Relaxed structures: Pm-3n V3Si(110) on Im-3m W(110)

2 cells of V3Si(110) on 9 of W(110), with [1-1-1] along [1-15]; the film is strained by +1.4% and +1.4% in the plane and −1.1% along its normal. The learned potential PET-MAD placed the film on the substrate, for up to three pairs of terminations. DFT then relaxed up to 6 Å on each side of the interface, with the rest of the substrate held and the rest of the film rigid, and the same atoms of each slab alone.

The interface (16 Si, 48 V and 54 W atoms), relaxed in r2SCAN+rVV10:
118
Lattice="-2.7356 -7.7376 0 8.2069 0 0 0 0 38.4" pbc="T T F"
W -1.823 -6.445 6.817
W 0.913 -6.445 6.817
W 3.648 -6.445 6.817
W 0.001 -3.866 6.817
W 2.737 -3.866 6.817
W 5.472 -3.866 6.817
W 1.825 -1.287 6.817
W 4.56 -1.287 6.817
W 7.296 -1.287 6.817
W -2.734 -7.736 8.968
W 0.001 -7.736 8.968
W 2.737 -7.736 8.968
W -0.911 -5.157 8.968
W 1.825 -5.157 8.968
W 4.561 -5.157 8.968
W 0.913 -2.578 8.968
W 3.649 -2.578 8.968
W 6.384 -2.578 8.968
W -1.824 -6.448 11.196
W 0.912 -6.448 11.196
W 3.647 -6.448 11.196
W 0 -3.869 11.196
W 2.736 -3.869 11.196
W 5.471 -3.869 11.196
W 1.824 -1.29 11.196
W 4.559 -1.29 11.196
W 7.295 -1.29 11.196
W -0.909 -5.156 13.432
W 1.824 -5.159 13.432
W 4.56 -5.157 13.429
W 0.915 -2.579 13.433
W 3.646 -2.58 13.435
W 6.386 -2.582 13.432
W 0.002 -0.001 13.435
W 2.736 -0.003 13.432
W 5.469 -0.004 13.424
W 0.912 -6.455 15.66
W 3.645 -6.452 15.652
W -1.812 -6.448 15.654
W 0.009 -3.861 15.68
W 2.735 -3.861 15.666
W 5.473 -3.861 15.662
W 1.826 -1.296 15.684
W 4.553 -1.292 15.665
W 7.301 -1.291 15.657
W 4.567 -5.176 17.832
W -0.021 -7.73 17.926
W 2.736 -7.727 17.865
W -0.901 -5.154 17.864
W 1.826 -5.146 17.88
W 3.652 -2.556 17.904
W 6.41 -2.562 17.894
W -0.01 -0.051 17.865
W 0.929 -2.565 17.963
V -1.994 -6.582 19.813
V 5.568 -3.859 19.834
V 2.768 -3.937 19.896
V 3.606 -6.559 19.994
V 0.958 -6.283 20.004
V 4.599 -0.993 19.951
V 0.098 -3.826 20.149
V 7.268 -1.407 20.2
V 1.812 -1.173 20.418
V 4.222 -2.394 21.516
V -1.129 -5.899 21.571
V 4.54 -4.952 21.575
Si 0.874 -7.567 22.122
Si 5.081 -7.393 22.061
Si 6.548 -3.408 22.114
Si 2.161 -3.532 22.221
V 2.935 -5.936 22.81
V 0.302 -1.979 22.796
V 5.785 -1.032 22.753
V 0.274 -5.032 22.86
V -1.099 -7.419 23.769
V 5.729 -5.441 23.777
V 4.387 -3.494 23.78
V 2.982 -1.619 23.766
V 1.655 -6.9 24.501
V 7.14 -2.99 24.51
V 7.081 -0.139 24.506
V 1.591 -4.005 24.575
Si -0.433 -5.449 25.341
Si 3.671 -5.45 25.341
Si 0.936 -1.581 25.341
Si 5.038 -1.58 25.341
V 5.725 -6.897 26.146
V 5.719 -3.998 26.146
V 2.989 -3.028 26.146
V 2.983 -0.129 26.146
V 2.985 -7.384 26.958
V 1.62 -5.451 26.959
V 0.249 -3.515 26.958
V 7.091 -1.582 26.959
V -1.13 -5.939 27.802
V 4.36 -4.962 27.803
V 4.341 -2.071 27.802
V 1.625 -1.093 27.803
Si 0.918 -7.392 28.599
Si 5.045 -7.377 28.6
Si 2.31 -3.509 28.6
Si 6.389 -3.523 28.599
V 2.902 -5.99 29.35
V 0.323 -4.908 29.349
V 0.166 -2.121 29.35
V 5.795 -1.04 29.349
V -1.121 -7.387 30.202
V 5.719 -5.45 30.199
V 4.35 -3.518 30.202
V 2.983 -1.581 30.199
V 1.551 -6.949 31.095
V 1.677 -3.953 31.095
V 7.022 -3.08 31.095
V 7.149 -0.085 31.095
Si 3.603 -5.497 31.628
Si -0.371 -5.408 31.63
Si 0.867 -1.628 31.628
Si 5.1 -1.539 31.63

The strained slab of Pm-3n V3Si(110) alone (16 Si and 48 V atoms), relaxed in r2SCAN+rVV10:
64
Lattice="-2.7356 -7.7376 0 8.2069 0 0 0 0 25.6" pbc="T T F"
V 5.601 -7.05 6.867
V 5.936 -3.912 6.866
V 2.865 -3.181 6.867
V 3.2 -0.043 6.866
V 3.026 -7.401 7.704
V 1.654 -5.471 7.704
V 0.29 -3.533 7.704
V 7.125 -1.602 7.704
V -1.143 -6.003 8.228
V 4.461 -4.943 8.228
V 4.329 -2.135 8.228
V 1.725 -1.075 8.228
Si 0.954 -7.421 9.249
Si 5.098 -7.392 9.249
Si 6.425 -3.552 9.249
Si 2.362 -3.524 9.249
V 3.018 -5.961 9.975
V 0.298 -4.983 9.975
V 0.283 -2.092 9.975
V 5.769 -1.114 9.975
V -1.077 -7.407 10.83
V 5.761 -5.472 10.829
V 4.394 -3.538 10.83
V 3.025 -1.603 10.829
V 1.659 -6.923 11.657
V 1.657 -4.023 11.657
V -1.077 -3.054 11.657
V 7.128 -0.154 11.657
Si -0.395 -5.473 12.437
Si 3.71 -5.473 12.437
Si 0.974 -1.605 12.437
Si 5.077 -1.604 12.437
V -2.443 -6.921 13.242
V 5.758 -4.022 13.243
V 3.028 -3.052 13.242
V 3.022 -0.153 13.243
V 3.023 -7.408 14.054
V 1.658 -5.475 14.055
V 0.288 -3.539 14.054
V 7.129 -1.606 14.055
V -1.091 -5.963 14.898
V 4.399 -4.986 14.9
V 4.38 -2.094 14.898
V 1.663 -1.117 14.9
Si 0.957 -7.416 15.695
Si 5.084 -7.401 15.697
Si 2.348 -3.533 15.697
Si 6.428 -3.547 15.695
V 2.941 -6.014 16.446
V 0.362 -4.932 16.446
V 0.205 -2.145 16.446
V 5.833 -1.063 16.446
V -1.082 -7.411 17.298
V 5.758 -5.474 17.296
V 4.389 -3.542 17.298
V 3.022 -1.605 17.296
V 1.59 -6.973 18.191
V 1.716 -3.977 18.192
V 7.061 -3.104 18.191
V 7.187 -0.108 18.192
Si 3.642 -5.52 18.724
Si -0.333 -5.431 18.726
Si 0.906 -1.652 18.724
Si 5.138 -1.563 18.726

The interface (16 Si, 48 V and 54 W atoms), relaxed in r2SCAN+rVV10:
118
Lattice="-2.7356 -7.7376 0 8.2069 0 0 0 0 38.4" pbc="T T F"
W -1.823 -6.445 6.593
W 0.913 -6.445 6.593
W 3.648 -6.445 6.593
W 0.001 -3.866 6.593
W 2.737 -3.866 6.593
W 5.472 -3.866 6.593
W 1.825 -1.287 6.593
W 4.56 -1.287 6.593
W 7.296 -1.287 6.593
W -2.734 -7.736 8.743
W 0.001 -7.736 8.743
W 2.737 -7.736 8.743
W -0.911 -5.157 8.743
W 1.825 -5.157 8.743
W 4.561 -5.157 8.743
W 0.913 -2.578 8.743
W 3.649 -2.578 8.743
W 6.384 -2.578 8.743
W -1.824 -6.448 10.972
W 0.912 -6.448 10.972
W 3.647 -6.448 10.972
W 0 -3.869 10.972
W 2.736 -3.869 10.972
W 5.471 -3.869 10.972
W 1.824 -1.29 10.972
W 4.559 -1.29 10.972
W 7.295 -1.29 10.972
W -0.906 -5.154 13.197
W 1.821 -5.159 13.206
W 4.556 -5.152 13.212
W 0.925 -2.581 13.212
W 3.637 -2.576 13.204
W 6.38 -2.58 13.207
W 0.005 -0.002 13.193
W 2.73 -0.009 13.212
W 5.47 -0.001 13.21
W -1.823 -6.462 15.418
W 0.903 -6.467 15.427
W 3.66 -6.428 15.423
W 0.005 -3.855 15.42
W 5.433 -3.87 15.413
W 4.536 -1.305 15.434
W 7.326 -1.286 15.403
W 2.732 -3.865 15.481
W 1.834 -1.307 15.489
W -1.063 -5.113 17.529
W 6.444 -2.569 17.526
W 5.533 -0.009 17.546
W -2.632 -7.654 17.638
W 1.753 -5.217 17.581
W 3.594 -2.655 17.772
W 2.81 -0.019 17.817
W 0.912 -2.498 17.889
W 4.468 -5.219 17.972
Si 5.211 -1.688 19.436
Si 0.137 -5.678 19.498
V 2.192 -4.174 19.815
V 7.335 -0.496 19.792
V 2.022 -7.051 19.926
V -0.993 -3.443 19.863
V 5.979 -5.834 20.404
V 4.629 -3.831 20.535
V 3.083 -1.822 20.542
V -0.906 -7.689 20.567
V 0.492 -2.412 21.354
V 3.25 -6.192 21.458
V 6.031 -1.367 21.617
V 0.608 -5.177 21.693
Si 1.173 -7.681 22.28
Si 5.322 -7.688 22.266
Si 6.65 -3.835 22.294
Si 2.602 -3.749 22.302
V 4.606 -5.28 23
V 1.855 -1.388 23.018
V -0.882 -6.251 23.069
V 4.614 -2.363 23.082
V 3.266 -7.663 23.915
V 1.904 -5.719 23.925
V 0.525 -3.775 23.913
V 7.385 -1.869 23.919
V -2.185 -7.163 24.722
V 6.013 -4.269 24.723
V 3.286 -3.294 24.722
V 3.277 -0.4 24.723
Si -0.138 -5.716 25.527
Si 3.965 -5.715 25.527
Si 1.229 -1.847 25.527
Si 5.333 -1.847 25.527
V 1.916 -7.164 26.332
V 1.91 -4.265 26.332
V -0.82 -3.295 26.332
V 7.381 -0.396 26.332
V -0.822 -7.652 27.135
V 6.017 -5.714 27.136
V 4.65 -3.783 27.135
V 3.281 -1.845 27.136
V 3.268 -6.207 27.983
V 0.52 -5.251 28.016
V 0.532 -2.338 27.983
V 5.991 -1.382 28.016
Si 5.336 -7.646 28.742
Si 2.6 -3.777 28.742
Si 1.227 -7.652 28.754
Si 6.698 -3.783 28.754
V 4.731 -5.169 29.569
V 1.996 -1.3 29.569
V -0.889 -6.243 29.712
V 4.583 -2.374 29.712
V 3.296 -7.615 30.316
V 1.952 -5.714 30.315
V 0.56 -3.746 30.316
V 7.424 -1.845 30.315
V -2.345 -7.277 31.194
V 6.046 -4.239 31.167
V 3.126 -3.408 31.194
V 3.311 -0.37 31.167
Si 4.004 -5.691 31.869
Si 1.268 -1.822 31.869

The strained slab of Pm-3n V3Si(110) alone (16 Si and 48 V atoms), relaxed in r2SCAN+rVV10:
64
Lattice="-2.7356 -7.7376 0 8.2069 0 0 0 0 25.92" pbc="T T F"
Si -0.253 -5.801 6.576
Si 5.219 -1.932 6.576
V 1.593 -7.398 7.252
V 1.813 -4.333 7.331
V -1.143 -3.529 7.252
V 7.284 -0.465 7.331
V -0.88 -7.718 8.159
V 5.939 -5.754 8.16
V 4.591 -3.849 8.159
V 3.204 -1.885 8.16
V 3.15 -6.296 8.801
V 0.415 -2.428 8.801
V 0.542 -5.239 8.868
V 6.014 -1.37 8.868
Si 1.179 -7.69 9.73
Si 5.266 -7.702 9.732
Si 2.53 -3.833 9.732
Si 6.651 -3.821 9.73
V -0.886 -6.249 10.492
V 4.586 -5.282 10.475
V 4.585 -2.38 10.492
V 1.85 -1.413 10.475
V 3.227 -7.678 11.334
V 1.874 -5.764 11.333
V 0.491 -3.809 11.334
V 7.345 -1.895 11.333
V -2.231 -7.201 12.155
V 5.967 -4.306 12.156
V 3.24 -3.332 12.155
V 3.231 -0.438 12.156
Si -0.184 -5.754 12.96
Si 3.919 -5.753 12.96
Si 1.183 -1.884 12.96
Si 5.288 -1.885 12.96
V 1.87 -7.201 13.765
V 1.864 -4.302 13.765
V -0.866 -3.333 13.765
V 7.335 -0.433 13.765
V -0.867 -7.69 14.568
V 5.971 -5.751 14.569
V 4.604 -3.821 14.568
V 3.236 -1.882 14.569
V 3.222 -6.245 15.416
V 0.474 -5.288 15.449
V 0.486 -2.376 15.416
V 5.946 -1.419 15.449
Si 1.181 -7.689 16.187
Si 5.29 -7.683 16.175
Si 2.554 -3.815 16.175
Si 6.652 -3.82 16.187
V 4.685 -5.207 17.002
V 1.95 -1.338 17.002
V -0.934 -6.28 17.145
V 4.537 -2.412 17.145
V 3.25 -7.652 17.749
V 1.906 -5.751 17.748
V 0.514 -3.784 17.749
V 7.378 -1.882 17.748
V -2.391 -7.314 18.627
V 6 -4.276 18.6
V 3.081 -3.445 18.627
V 3.265 -0.408 18.6
Si 3.958 -5.728 19.302
Si 1.222 -1.86 19.302

The interface (16 Si, 48 V and 54 W atoms), relaxed in r2SCAN+rVV10:
118
Lattice="-2.7356 -7.7376 0 8.2069 0 0 0 0 38.4" pbc="T T F"
W -1.823 -6.445 6.814
W 0.913 -6.445 6.814
W 3.648 -6.445 6.814
W 0.001 -3.866 6.814
W 2.737 -3.866 6.814
W 5.472 -3.866 6.814
W 1.825 -1.287 6.814
W 4.56 -1.287 6.814
W 7.296 -1.287 6.814
W -2.734 -7.736 8.965
W 0.001 -7.736 8.965
W 2.737 -7.736 8.965
W -0.911 -5.157 8.965
W 1.825 -5.157 8.965
W 4.561 -5.157 8.965
W 0.913 -2.578 8.965
W 3.649 -2.578 8.965
W 6.384 -2.578 8.965
W -1.824 -6.448 11.193
W 0.912 -6.448 11.193
W 3.647 -6.448 11.193
W 0 -3.869 11.193
W 2.736 -3.869 11.193
W 5.471 -3.869 11.193
W 1.824 -1.29 11.193
W 4.559 -1.29 11.193
W 7.295 -1.29 11.193
W 0.007 -7.733 13.436
W 5.468 -7.736 13.429
W -0.909 -5.161 13.421
W 1.829 -5.164 13.435
W 4.551 -5.161 13.424
W 0.917 -2.576 13.424
W 3.642 -2.574 13.431
W 6.383 -2.572 13.425
W 5.465 0.001 13.434
W -1.836 -6.46 15.627
W 0.023 -3.876 15.621
W 5.464 -3.85 15.609
W 0.932 -6.445 15.688
W 3.633 -6.444 15.695
W 2.74 -3.87 15.676
W 1.821 -1.294 15.671
W 4.561 -1.261 15.686
W 7.288 -1.28 15.651
W -0.966 -5.158 17.759
W 4.623 -5.086 17.779
W 0.887 -2.685 17.823
W 6.452 -2.6 17.821
W -0.061 -7.689 17.898
W 3.682 -2.508 17.905
W 8.161 -0.089 17.94
W 2.746 -7.732 18.042
W 1.87 -5.147 18.094
Si 1.623 -1.471 19.754
Si 3.88 -5.932 19.861
Si 0.061 -5.68 19.879
Si 5.264 -1.868 19.859
V -2.028 -6.953 20.228
V 6.075 -4.176 20.164
V 3.216 -3.491 20.242
V 3.607 -0.239 20.398
V 7.555 -1.767 20.851
V 0.683 -3.602 21.125
V 2.005 -5.693 21.35
V 3.426 -7.725 21.355
V 4.796 -5.161 22.017
V -0.709 -6.188 22.082
V 4.693 -2.357 22.103
V 2.109 -1.281 22.067
Si 6.827 -3.724 22.747
Si 5.492 -7.606 22.811
Si 2.698 -3.736 22.826
Si 1.346 -7.631 22.891
V 3.421 -6.17 23.598
V 0.655 -5.146 23.607
V 0.646 -2.304 23.571
V 6.163 -1.323 23.593
V 4.776 -3.746 24.43
V 3.384 -1.824 24.446
V -0.715 -7.607 24.457
V 6.125 -5.657 24.454
V 2.028 -7.124 25.279
V 2.019 -4.229 25.279
V -0.707 -3.255 25.279
V 7.49 -0.361 25.279
Si -0.029 -5.676 26.083
Si 4.076 -5.677 26.083
Si 1.34 -1.808 26.083
Si 5.443 -1.807 26.083
V -2.071 -7.12 26.853
V 6.118 -4.231 26.853
V 3.4 -3.251 26.853
V 3.382 -0.362 26.853
V 3.39 -7.612 27.675
V 2.024 -5.677 27.677
V 0.654 -3.743 27.675
V 7.495 -1.808 27.677
V -0.701 -6.151 28.554
V 4.746 -5.202 28.554
V 4.77 -2.282 28.554
V 2.011 -1.333 28.554
Si 1.344 -7.607 29.259
Si 5.434 -7.616 29.259
Si 2.699 -3.748 29.259
Si 6.815 -3.738 29.259
V 3.31 -6.216 30.241
V 0.735 -5.136 30.239
V 0.574 -2.348 30.241
V 6.207 -1.267 30.239
V -0.716 -7.61 30.807
V 6.126 -5.679 30.806
V 4.756 -3.741 30.807
V 3.39 -1.81 30.806
V 1.911 -7.212 31.64
V 2.144 -4.144 31.642
V -0.824 -3.343 31.64
V 7.615 -0.275 31.642

The strained slab of Pm-3n V3Si(110) alone (16 Si and 48 V atoms), relaxed in r2SCAN+rVV10:
64
Lattice="-2.7356 -7.7376 0 8.2069 0 0 0 0 25.6" pbc="T T F"
Si -0.108 -5.737 6.837
Si 4.193 -5.598 6.837
Si 5.364 -1.868 6.837
Si 1.458 -1.729 6.837
V -2.125 -7.164 7.409
V 6.21 -4.171 7.409
V 3.347 -3.295 7.409
V 3.474 -0.302 7.409
V 3.41 -7.601 8.228
V 2.042 -5.666 8.228
V 0.674 -3.733 8.228
V 7.514 -1.798 8.228
V -0.772 -6.204 9.139
V 4.855 -5.128 9.139
V 4.7 -2.336 9.139
V 2.119 -1.259 9.139
Si 1.379 -7.586 9.905
Si 5.441 -7.615 9.905
Si 2.705 -3.747 9.905
Si 6.85 -3.717 9.905
V 3.401 -6.157 10.677
V 0.683 -5.176 10.677
V 0.665 -2.288 10.677
V 6.155 -1.308 10.677
V -0.694 -7.601 11.536
V 6.146 -5.667 11.535
V 4.778 -3.732 11.536
V 3.41 -1.798 11.535
V 2.047 -7.114 12.364
V 2.038 -4.22 12.364
V -0.688 -3.245 12.364
V 7.509 -0.351 12.364
Si -0.01 -5.666 13.168
Si 4.095 -5.667 13.168
Si 1.359 -1.798 13.168
Si 5.462 -1.797 13.168
V -2.052 -7.11 13.937
V 6.137 -4.221 13.937
V 3.419 -3.241 13.937
V 3.401 -0.353 13.937
V 3.409 -7.602 14.76
V 2.043 -5.667 14.761
V 0.673 -3.733 14.76
V 7.514 -1.799 14.761
V -0.682 -6.141 15.638
V 4.765 -5.192 15.639
V 4.789 -2.272 15.638
V 2.03 -1.323 15.639
Si 1.363 -7.597 16.343
Si 5.453 -7.606 16.344
Si 2.718 -3.738 16.344
Si 6.834 -3.728 16.343
V 3.329 -6.207 17.326
V 0.754 -5.126 17.324
V 0.593 -2.338 17.326
V 6.226 -1.257 17.324
V -0.697 -7.6 17.892
V 6.145 -5.669 17.891
V 4.775 -3.731 17.892
V 3.409 -1.8 17.891
V 1.93 -7.202 18.725
V 2.163 -4.134 18.727
V -0.805 -3.333 18.725
V 7.635 -0.265 18.727
